Relaxed surfaces of Hg2CdTeSe2 (Cmc21)

Miller indices refer to the conventional cell with roughly a = 13.5 Å, b = 7.8 Å, c = 7.4 Å. A slab's termination, or an adsorbate's site, needn't be the most stable one. Unless it was free, the lattice is the bulk crystal's, which may come from another functional.

A (110) slab (4 Cd, 8 Hg, 8 Se and 4 Te atoms), relaxed in r2SCAN+rVV10 with the first 8 atoms held:
24
Lattice="7.2613 0 0 0 7.6522 0 0 0 25.62" pbc="T T F"
Te 2.631 1.268 11.675
Hg 3.642 6.302 11.675
Se 6.31 6.328 11.672
Cd 7.072 1.196 11.801
Hg 0.011 5.064 13.819
Se 2.68 5.074 13.842
Hg 3.642 2.577 13.943
Se 6.31 2.567 13.919
Se 2.723 1.381 7.092
Se 6.359 6.224 7.14
Hg 0.322 0.749 7.769
Hg 3.975 6.905 7.813
Cd 3.428 2.62 9.307
Hg 0.001 5.21 9.423
Se 2.696 5.168 9.427
Te 6.27 2.555 9.464
Cd 3.378 6.39 16.046
Te 6.238 6.411 16.046
Se 2.673 1.319 16.094
Hg 7.244 1.421 16.162
Hg 3.936 2.975 17.769
Cd 0.166 4.593 17.785
Se 6.348 2.36 18.459
Te 2.711 5.285 18.547

A (010) slab (6 Cd, 12 Hg, 12 Se and 6 Te atoms), relaxed in r2SCAN+rVV10:
36
Lattice="7.2613 0 0 0 13.2524 0 0 0 23.3865" pbc="T T F"
Te 2.707 6.626 6.893
Se 2.739 2.203 6.971
Se 2.739 11.049 6.971
Hg 0.375 2.323 7.887
Hg 0.375 10.929 7.887
Cd 0.204 6.626 8.012
Cd 3.325 0 8.283
Hg 3.392 4.362 8.348
Hg 3.392 8.89 8.348
Te 6.191 0 8.515
Se 6.206 4.404 8.595
Se 6.206 8.848 8.595
Se 2.618 4.397 10.944
Se 2.618 8.855 10.944
Te 2.556 0 11.007
Hg 7.201 4.334 11.122
Hg 7.201 8.918 11.122
Cd 6.984 0 11.236
Cd 3.354 6.626 12.151
Hg 3.571 2.292 12.264
Hg 3.571 10.96 12.264
Se 6.248 2.229 12.443
Te 6.187 6.626 12.38
Se 6.248 11.023 12.443
Se 2.576 2.222 14.792
Se 2.576 11.03 14.792
Te 2.56 6.626 14.871
Hg 7.023 2.264 15.039
Hg 7.023 10.988 15.039
Cd 6.956 6.626 15.103
Cd 3.835 0 15.374
Hg 4.005 4.303 15.5
Hg 4.005 8.949 15.5
Se 6.369 4.423 16.416
Se 6.369 8.829 16.416
Te 6.338 0 16.493

A (310) slab (6 Cd, 12 Hg, 12 Se and 6 Te atoms), relaxed in r2SCAN+rVV10:
36
Lattice="7.2613 0 0 0 13.2572 0 0 0 23.4578" pbc="T T F"
Te 6.367 11.018 6.907
Se 6.367 2.211 7.048
Se 6.382 6.653 7.026
Hg 4.013 6.426 7.904
Cd 3.852 11.17 7.937
Hg 4.009 2.183 8
Hg 7.021 4.437 8.287
Hg 7.014 0.01 8.38
Cd 6.938 8.773 8.514
Se 2.569 0.064 8.628
Se 2.577 4.357 8.566
Te 2.561 8.768 8.557
Te 6.208 4.433 11.001
Se 6.242 13.228 10.981
Cd 3.371 4.529 11.107
Se 6.222 8.857 11.068
Hg 3.528 8.808 11.21
Hg 3.563 13.176 11.155
Hg 7.159 11.072 12.247
Hg 7.193 6.705 12.303
Cd 7.001 2.095 12.351
Se 2.592 11.024 12.39
Te 2.577 2.19 12.457
Se 2.611 6.652 12.477
Se 6.2 6.56 14.83
Se 6.207 2.267 14.892
Cd 3.307 11.108 14.944
Te 6.192 11.113 14.901
Hg 3.384 6.614 15.077
Hg 3.391 2.186 15.171
Hg 0.379 4.441 15.458
Cd 0.221 8.711 15.521
Hg 0.382 0.197 15.553
Se 2.736 4.413 16.41
Se 2.751 13.228 16.432
Te 2.737 8.863 16.551
